Relaxed point defects in ZrO2 (P21/c)

Each is one defect in a periodic cell, named by the atoms that it adds and removes. Nearby atoms may have rearranged, and its site needn't be the most stable one. Unless it was free, the lattice is the bulk crystal's, which may come from another functional.

Mo in place of one Zr atom (MoO48Zr23, charge -2, atomic moments summing to 2 μB), loosely relaxed in r2SCAN:
72
Lattice="6.0163 -5.2254 -5.2712 6.0163 5.2254 -5.2712 3.4307 0 10.5131" pbc="T T T"
O 8.492 0.835 -7.047
Zr 10.281 -0.228 -6.804
Zr 7.341 2.412 -6.367
Zr 7.341 -2.875 -6.348
O 9.08 -1.778 -6.088
O 10.912 1.252 -5.367
O 11.408 -1.279 -5.16
O 6.263 -1.245 -5.155
O 6.229 3.989 -5.196
O 8.05 -3.477 -4.432
O 8.066 1.786 -4.421
Zr 9.773 -2.42 -4.176
Zr 9.849 2.825 -4.163
Zr 12.049 0.207 -3.751
Zr 6.911 0.226 -3.745
O 8.659 -0.834 -3.475
O 5.33 1.333 -2.763
O 5.254 -3.878 -2.722
O 10.475 1.336 -2.744
O 5.842 -1.359 -2.528
O 10.967 -1.348 -2.521
O 5.846 3.825 -2.524
O 2.512 0.835 -1.812
O 7.645 0.837 -1.797
O 12.8 0.857 -1.832
O 7.681 -4.359 -1.748
Zr 4.253 -0.235 -1.539
Zr 9.395 -0.226 -1.533
Zr 14.573 -0.2 -1.549
Zr 6.466 -2.841 -1.107
Zr 6.471 2.375 -1.101
O 3.095 -1.783 -0.838
O 8.234 -1.774 -0.843
O 8.225 3.457 -0.84
O 4.901 1.251 -0.122
O 10.049 1.261 -0.118
O 5.418 -1.275 0.097
O 10.548 -1.27 0.114
O 7.219 -3.468 0.836
O 7.228 1.744 0.825
O 12.38 1.735 0.813
Zr 8.97 -2.405 1.091
Zr 8.961 2.836 1.092
Zr 6.043 0.215 1.519
Zr 11.205 0.216 1.532
Mo 0.962 0.127 1.72
O 2.735 -0.863 1.801
O 7.799 -0.863 1.791
O 12.94 -0.879 1.804
O 7.783 4.357 1.792
O 9.656 -3.91 2.455
O 4.477 1.337 2.511
O 9.622 1.345 2.503
O 5.016 -1.364 2.741
O 10.102 -1.366 2.74
O 10.128 3.872 2.713
O 6.811 0.879 3.434
Zr 3.415 -0.24 3.729
Zr 8.539 -0.229 3.724
Zr 5.623 2.395 4.145
Zr 5.623 -2.851 4.159
O 7.318 -1.704 4.441
O 7.342 3.5 4.426
O 9.072 -3.842 4.994
O 4.058 1.267 5.133
O 9.19 1.279 5.124
O 4.529 -1.274 5.372
O 6.391 1.746 6.062
Zr 8.152 -2.432 6.34
Zr 8.137 2.864 6.332
Zr 5.226 0.214 6.763
O 6.945 -0.881 7.056

Mo in place of one Zr atom (MoO48Zr23, charge -1, atomic moments summing to 0.9 μB), relaxed in r2SCAN:
72
Lattice="6.0163 -5.2254 -5.2712 6.0163 5.2254 -5.2712 3.4307 0 10.5131" pbc="T T T"
O 8.506 0.846 -7.059
Zr 10.292 -0.214 -6.805
Zr 7.375 -2.86 -6.351
Zr 7.349 2.403 -6.367
O 9.089 -1.757 -6.095
O 10.924 1.266 -5.361
O 11.422 -1.269 -5.164
O 6.287 3.96 -5.172
O 6.272 -1.272 -5.148
O 8.122 -3.487 -4.466
O 8.089 1.753 -4.442
Zr 9.802 -2.412 -4.184
Zr 9.811 2.863 -4.164
Mo 6.868 -4.97 -3.683
Zr 6.925 0.223 -3.745
Zr 12.066 0.217 -3.745
O 8.668 -0.848 -3.464
O 5.351 1.352 -2.758
O 5.221 -3.873 -2.683
O 10.504 1.357 -2.747
O 5.839 -1.336 -2.521
O 10.985 -1.339 -2.517
O 5.85 3.875 -2.529
O 7.623 -4.368 -1.875
O 2.535 0.859 -1.835
O 7.677 0.872 -1.819
O 12.848 0.888 -1.839
Zr 4.257 -0.226 -1.534
Zr 9.407 -0.222 -1.538
Zr 14.586 -0.22 -1.539
Zr 6.469 -2.842 -1.121
Zr 6.487 2.4 -1.12
O 3.089 -1.761 -0.833
O 8.228 -1.756 -0.839
O 8.219 3.502 -0.827
O 4.932 1.263 -0.132
O 10.071 1.267 -0.128
O 5.412 -1.27 0.108
O 10.548 -1.272 0.111
O 7.263 -3.519 0.78
O 7.256 1.733 0.8
O 12.4 1.731 0.8
Zr 8.976 -2.403 1.088
Zr 8.979 2.842 1.085
Zr 6.061 0.226 1.512
Zr 11.217 0.217 1.529
O 7.782 -0.891 1.802
O 12.935 -0.886 1.808
O 2.616 -0.843 1.78
O 7.786 4.337 1.816
O 9.647 -3.892 2.499
O 4.49 1.348 2.51
O 9.628 1.347 2.497
O 10.112 -1.355 2.737
O 4.956 -1.333 2.742
O 10.132 3.879 2.716
O 6.821 0.878 3.431
Zr 3.376 -0.215 3.691
Zr 8.551 -0.231 3.724
Zr 5.635 -2.836 4.159
Zr 5.638 2.395 4.154
O 7.369 -1.744 4.436
O 7.361 3.504 4.443
O 4.052 1.265 5.126
O 9.203 1.263 5.126
O 9.211 -3.972 5.158
O 4.539 -1.266 5.36
O 6.394 1.744 6.06
Zr 8.155 -2.425 6.362
Zr 8.151 2.874 6.351
Zr 5.223 0.218 6.766
O 6.947 -0.883 7.053

Mo in place of one Zr atom (MoO96Zr47, charge +2), loosely relaxed in r2SCAN:
144
Lattice="-4.2926 10.4509 -5.2517 -4.2926 -10.4509 -5.2517 -6.8782 0 10.5326" pbc="T T T"
Mo -7.654 0.257 -8.988
O -9.143 1.261 -8.096
O -8.737 -1.305 -7.755
O -6.997 0.812 -7.135
O -6.935 -4.351 -7.046
Zr -10.363 -0.244 -6.751
Zr -8.114 -2.824 -6.329
Zr -8.114 2.417 -6.332
O -6.377 -1.734 -6.071
O -6.376 3.465 -6.067
O -4.538 -3.961 -5.358
O -9.682 1.276 -5.394
O -4.553 1.265 -5.36
O -4.483 -9.193 -5.331
O -4.521 6.536 -5.348
O -9.212 -1.27 -5.117
O -7.343 1.716 -4.455
O -7.359 -3.479 -4.421
O -7.351 6.975 -4.404
Zr -5.652 -7.602 -4.16
Zr -10.786 -2.393 -4.119
Zr -5.627 -2.402 -4.128
Zr -5.632 2.839 -4.126
Zr -5.632 8.066 -4.102
Zr -8.553 -5.001 -3.708
Zr -3.394 -5.013 -3.717
Zr -8.54 0.213 -3.714
Zr -3.396 0.218 -3.715
Zr -8.553 5.448 -3.699
Zr -3.399 5.448 -3.708
O -6.815 -6.09 -3.433
O -11.983 -0.874 -3.404
O -6.804 -0.874 -3.427
O -6.82 4.352 -3.425
O -10.125 -3.88 -2.708
O -4.955 -3.888 -2.721
O -10.117 1.34 -2.733
O -4.963 1.349 -2.724
O -4.968 6.588 -2.71
O -4.513 -6.608 -2.499
O -9.64 -1.342 -2.49
O -4.473 -1.347 -2.488
O -9.65 3.88 -2.482
O -4.486 3.894 -2.494
O -2.633 -4.36 -1.793
O -7.794 -4.348 -1.788
O -12.957 0.889 -1.763
O -7.787 0.877 -1.799
O -2.635 0.882 -1.801
O -7.799 6.101 -1.784
Zr -6.069 -5.439 -1.502
Zr -11.213 -0.209 -1.507
Zr -6.057 -0.22 -1.502
Zr -6.068 5.011 -1.496
Zr -8.971 -2.823 -1.08
Zr -3.807 -2.828 -1.074
Zr -8.971 2.389 -1.087
Zr -3.837 2.401 -1.087
Zr -8.992 7.617 -1.074
O -7.254 -6.953 -0.785
O -12.405 -1.725 -0.769
O -7.244 -1.735 -0.79
O -2.021 -1.75 -0.782
O -7.251 3.487 -0.791
O -2.079 3.477 -0.812
O -7.253 8.717 -0.786
O -5.383 -3.954 -0.093
O -10.574 -3.933 -0.077
O -10.572 1.277 -0.085
O -5.397 1.27 -0.091
O -10.561 6.488 -0.086
O -5.401 6.495 -0.087
O -10.079 -6.48 0.135
O -4.908 -6.497 0.132
O -10.079 -1.26 0.142
O -4.906 -1.27 0.139
O -4.916 3.955 0.136
O -10.079 3.957 0.152
O -8.225 -8.72 0.84
O -8.224 -3.489 0.84
O -8.238 1.741 0.843
O -3.055 1.724 0.821
O -8.229 6.974 0.846
O -13.386 -3.454 0.87
O -13.451 1.606 0.929
Zr -6.496 -7.621 1.12
Zr -11.635 -2.427 1.102
Zr -6.492 -2.392 1.128
Zr -6.496 2.831 1.128
Zr -11.591 2.856 1.154
Zr -9.402 -5.003 1.549
Zr -9.411 0.22 1.548
Zr -9.401 5.458 1.55
Zr -4.261 0.221 1.551
O -7.699 -0.883 1.844
O -2.53 -0.884 1.848
O -13.016 -0.81 1.799
O -7.678 4.359 1.839
O -7.693 -6.119 1.859
O -12.854 4.3 1.868
O -10.982 -3.883 2.54
O -5.844 -3.885 2.541
O -11.03 1.339 2.539
O -5.833 1.34 2.539
O -10.987 6.56 2.545
O -10.618 -1.337 2.747
O -10.51 -6.572 2.761
O -5.359 -1.341 2.774
O -10.498 3.88 2.768
O -5.35 3.881 2.763
O -10.518 9.109 2.82
O -3.47 0.901 3.445
O -8.67 -4.366 3.483
O -8.69 0.86 3.473
O -8.655 6.112 3.478
Zr -6.917 5.006 3.75
Zr -6.938 -5.453 3.761
Zr -12.084 -5.434 3.758
Zr -12.077 -0.208 3.8
Zr -6.938 -0.219 3.76
Zr -12.072 5.019 3.772
Zr -9.867 -8.031 4.134
Zr -9.849 -2.834 4.183
Zr -9.84 2.397 4.187
Zr -4.687 2.393 4.174
Zr -9.819 7.609 4.178
O -8.135 -6.995 4.524
O -8.129 -1.742 4.47
O -8.116 3.488 4.457
O -6.269 1.27 5.166
O -10.926 -6.505 5.402
O -10.933 -1.267 5.404
O -5.798 -1.271 5.411
O -10.947 3.973 5.403
O -10.861 9.336 5.543
O -9.091 -3.501 6.102
O -9.104 1.748 6.1
Zr -7.363 -2.401 6.393
Zr -7.367 2.838 6.368
Zr -5.121 0.219 6.808
O -8.54 -0.871 7.102
O -8.54 4.369 7.087
O -6.706 1.353 7.796
Zr -7.803 -0.197 9.006

Mo in place of one Zr atom (MoO96Zr47, atomic moments summing to 1.8 μB), relaxed in r2SCAN:
144
Lattice="-4.2926 10.4509 -5.2517 -4.2926 -10.4509 -5.2517 -6.8782 0 10.5326" pbc="T T T"
Mo -7.703 0.225 -8.941
O -8.749 -1.323 -7.775
O -6.926 -4.352 -7.057
O -6.942 0.885 -7.137
Zr -10.346 -0.217 -6.773
Zr -8.107 -2.826 -6.351
Zr -8.117 2.402 -6.356
O -6.384 -1.723 -6.069
O -6.377 3.481 -6.072
O -4.536 -3.957 -5.368
O -9.687 1.274 -5.363
O -4.541 1.265 -5.377
O -4.531 6.501 -5.367
O -4.517 -9.214 -5.303
O -9.206 -1.268 -5.135
O -7.343 1.717 -4.461
O -7.355 -3.482 -4.432
O -7.35 6.968 -4.428
Zr -5.621 -7.623 -4.139
Zr -10.784 -2.394 -4.139
Zr -5.624 -2.39 -4.146
Zr -5.624 2.829 -4.149
Zr -5.607 8.08 -4.145
Zr -8.542 -5.003 -3.717
Zr -3.39 -5.004 -3.727
Zr -8.544 0.219 -3.721
Zr -3.385 0.216 -3.724
Zr -3.391 5.446 -3.724
Zr -8.539 5.451 -3.719
O -6.81 -6.095 -3.436
O -11.966 -0.871 -3.43
O -6.811 -0.873 -3.433
O -6.811 4.347 -3.436
O -4.965 -9.118 -2.737
O -10.12 -3.879 -2.726
O -4.963 -3.879 -2.735
O -10.116 1.347 -2.73
O -4.958 1.344 -2.737
O -4.961 6.584 -2.733
O -4.486 -6.571 -2.504
O -9.637 -1.342 -2.5
O -4.48 -1.344 -2.503
O -9.64 3.884 -2.496
O -4.482 3.884 -2.504
O -2.635 -4.352 -1.806
O -7.791 -4.347 -1.797
O -12.938 0.873 -1.796
O -7.786 0.881 -1.806
O -2.629 0.871 -1.798
O -7.79 6.097 -1.799
Zr -6.061 -5.439 -1.515
Zr -11.212 -0.217 -1.507
Zr -6.058 -0.218 -1.515
Zr -6.056 5.008 -1.514
Zr -8.98 -2.828 -1.084
Zr -3.814 -2.831 -1.089
Zr -8.975 2.399 -1.087
Zr -3.817 2.392 -1.094
Zr -8.975 7.62 -1.087
O -7.244 -6.961 -0.804
O -12.388 -1.75 -0.803
O -7.246 -1.735 -0.801
O -2.073 -1.74 -0.809
O -7.242 3.491 -0.801
O -2.076 3.472 -0.814
O -7.242 8.709 -0.807
O -10.556 -3.952 -0.093
O -5.392 -3.953 -0.104
O -10.544 1.27 -0.099
O -5.395 1.271 -0.106
O -10.553 6.494 -0.098
O -5.392 6.496 -0.107
O -10.073 -6.491 0.139
O -4.91 -6.493 0.122
O -10.071 -1.266 0.137
O -4.913 -1.267 0.127
O -10.076 3.955 0.135
O -4.911 3.959 0.126
O -8.222 -8.708 0.833
O -13.375 -3.493 0.839
O -8.222 -3.487 0.834
O -13.383 1.714 0.846
O -8.218 1.74 0.831
O -3.068 1.743 0.828
O -8.223 6.964 0.832
Zr -6.489 -7.615 1.115
Zr -11.665 -2.383 1.121
Zr -6.491 -2.392 1.117
Zr -11.666 2.816 1.13
Zr -6.487 2.835 1.117
Zr -9.412 -5.004 1.548
Zr -9.406 0.223 1.54
Zr -4.252 0.222 1.538
Zr -9.411 5.442 1.543
O -7.676 -6.097 1.831
O -12.887 -0.857 1.81
O -7.679 -0.874 1.83
O -2.524 -0.875 1.823
O -12.83 4.358 1.837
O -7.676 4.352 1.828
O -10.984 -3.876 2.535
O -5.826 -3.88 2.525
O -10.982 1.342 2.534
O -5.828 1.346 2.53
O -10.984 6.571 2.533
O -10.5 -6.573 2.771
O -10.539 -1.335 2.758
O -5.349 -1.342 2.756
O -10.504 3.878 2.767
O -5.346 3.885 2.758
O -10.5 9.107 2.764
O -8.658 -4.353 3.469
O -8.657 0.872 3.464
O -3.496 0.878 3.457
O -8.658 6.096 3.464
Zr -6.924 -5.447 3.749
Zr -12.081 -0.211 3.74
Zr -6.923 -0.217 3.749
Zr -6.924 5.01 3.748
Zr -12.071 -5.449 3.757
Zr -12.073 5.009 3.756
Zr -9.833 -8.077 4.199
Zr -9.846 -2.828 4.174
Zr -9.837 2.395 4.176
Zr -4.685 2.397 4.168
Zr -9.837 7.626 4.175
O -8.114 -6.973 4.464
O -8.113 -1.737 4.455
O -8.106 3.485 4.462
O -6.262 1.27 5.165
O -10.932 -6.497 5.403
O -10.932 -1.266 5.393
O -5.78 -1.267 5.386
O -10.933 3.959 5.398
O -10.9 9.201 5.402
O -9.089 -3.482 6.093
O -9.088 1.742 6.099
Zr -7.354 -2.392 6.376
Zr -7.352 2.832 6.386
Zr -5.114 0.221 6.799
O -8.534 -0.875 7.095
O -8.537 4.352 7.091
O -6.696 1.343 7.811
Zr -7.77 -0.221 9.022

Mo in place of one Zr atom (MoO96Zr47, charge +1, atomic moments summing to 0.9 μB), relaxed in r2SCAN:
144
Lattice="-4.2926 10.4509 -5.2517 -4.2926 -10.4509 -5.2517 -6.8782 0 10.5326" pbc="T T T"
Mo -7.651 0.269 -8.963
O -9.175 1.296 -8.042
O -8.749 -1.314 -7.763
O -6.927 -4.351 -7.054
O -6.958 0.854 -7.142
Zr -10.35 -0.232 -6.768
Zr -8.11 -2.826 -6.345
Zr -8.115 2.412 -6.341
O -6.381 -1.725 -6.065
O -6.376 3.468 -6.072
O -4.537 -3.961 -5.364
O -9.683 1.277 -5.381
O -4.549 1.256 -5.373
O -4.529 6.512 -5.363
O -4.497 -9.208 -5.318
O -9.21 -1.271 -5.127
O -7.341 1.713 -4.461
O -7.357 -3.483 -4.429
O -7.342 6.972 -4.417
Zr -5.635 -7.614 -4.15
Zr -10.784 -2.395 -4.131
Zr -5.625 -2.398 -4.136
Zr -5.625 2.829 -4.141
Zr -5.602 8.082 -4.125
Zr -8.546 -5.006 -3.716
Zr -3.393 -5.01 -3.725
Zr -8.54 0.212 -3.722
Zr -3.388 0.213 -3.72
Zr -3.395 5.445 -3.719
Zr -8.538 5.451 -3.712
O -6.811 -6.096 -3.435
O -11.973 -0.874 -3.418
O -6.807 -0.877 -3.43
O -6.812 4.345 -3.433
O -10.12 -3.881 -2.72
O -4.957 -3.887 -2.73
O -10.115 1.339 -2.733
O -4.958 1.343 -2.733
O -4.963 6.585 -2.725
O -4.499 -6.592 -2.501
O -9.639 -1.342 -2.494
O -4.474 -1.349 -2.495
O -9.646 3.881 -2.49
O -4.484 3.883 -2.501
O -2.633 -4.361 -1.804
O -7.792 -4.349 -1.795
O -12.95 0.882 -1.776
O -7.787 0.877 -1.805
O -2.624 0.872 -1.801
O -7.793 6.099 -1.793
Zr -6.063 -5.438 -1.51
Zr -11.215 -0.215 -1.508
Zr -6.056 -0.222 -1.51
Zr -6.061 5.008 -1.508
Zr -8.976 -2.827 -1.082
Zr -3.803 -2.832 -1.08
Zr -8.973 2.392 -1.089
Zr -3.823 2.391 -1.094
Zr -8.981 7.62 -1.084
O -7.246 -6.958 -0.796
O -12.394 -1.743 -0.791
O -7.245 -1.736 -0.796
O -2.04 -1.745 -0.797
O -7.246 3.486 -0.8
O -2.076 3.472 -0.81
O -7.244 8.715 -0.798
O -5.384 -3.954 -0.1
O -10.564 -3.945 -0.086
O -10.567 1.275 -0.092
O -5.394 1.268 -0.101
O -10.555 6.489 -0.094
O -5.394 6.496 -0.101
O -10.076 -6.49 0.136
O -4.91 -6.497 0.127
O -10.079 -1.265 0.14
O -4.908 -1.27 0.132
O -10.083 3.949 0.147
O -4.913 3.954 0.127
O -8.225 -8.716 0.837
O -13.371 -3.498 0.84
O -8.223 -3.489 0.836
O -8.229 1.739 0.834
O -3.057 1.733 0.823
O -8.225 6.968 0.835
O -13.443 1.668 0.884
Zr -6.494 -7.62 1.118
Zr -11.663 -2.403 1.11
Zr -6.49 -2.395 1.122
Zr -11.621 2.839 1.144
Zr -6.491 2.83 1.12
Zr -9.409 -5.005 1.546
Zr -9.41 0.219 1.541
Zr -4.254 0.22 1.542
Zr -9.402 5.45 1.544
O -7.686 -6.111 1.844
O -12.977 -0.875 1.814
O -7.689 -0.88 1.835
O -2.525 -0.88 1.833
O -12.846 4.314 1.847
O -7.676 4.353 1.831
O -10.986 -3.879 2.532
O -5.833 -3.886 2.532
O -11.012 1.338 2.53
O -5.829 1.341 2.533
O -10.986 6.562 2.538
O -10.503 -6.574 2.766
O -10.581 -1.335 2.751
O -5.353 -1.34 2.762
O -10.503 3.873 2.76
O -5.348 3.881 2.758
O -10.507 9.105 2.787
O -3.479 0.892 3.447
O -8.665 -4.362 3.473
O -8.674 0.862 3.465
O -8.655 6.102 3.464
Zr -6.921 5.007 3.747
Zr -6.933 -5.453 3.754
Zr -12.077 -5.441 3.756
Zr -12.079 -0.218 3.768
Zr -6.93 -0.22 3.754
Zr -12.074 5.008 3.761
Zr -9.855 -8.054 4.155
Zr -9.848 -2.835 4.176
Zr -9.842 2.389 4.178
Zr -4.684 2.395 4.169
Zr -9.831 7.618 4.179
O -8.125 -6.991 4.496
O -8.122 -1.742 4.461
O -8.113 3.483 4.458
O -6.263 1.268 5.163
O -10.928 -6.504 5.399
O -10.933 -1.269 5.396
O -5.788 -1.271 5.397
O -10.938 3.961 5.397
O -10.848 9.246 5.467
O -9.089 -3.497 6.094
O -9.095 1.74 6.094
Zr -7.36 -2.399 6.383
Zr -7.36 2.834 6.375
Zr -5.118 0.217 6.803
O -8.536 -0.877 7.102
O -8.541 4.353 7.092
O -6.7 1.349 7.802
Zr -7.775 -0.216 9.021
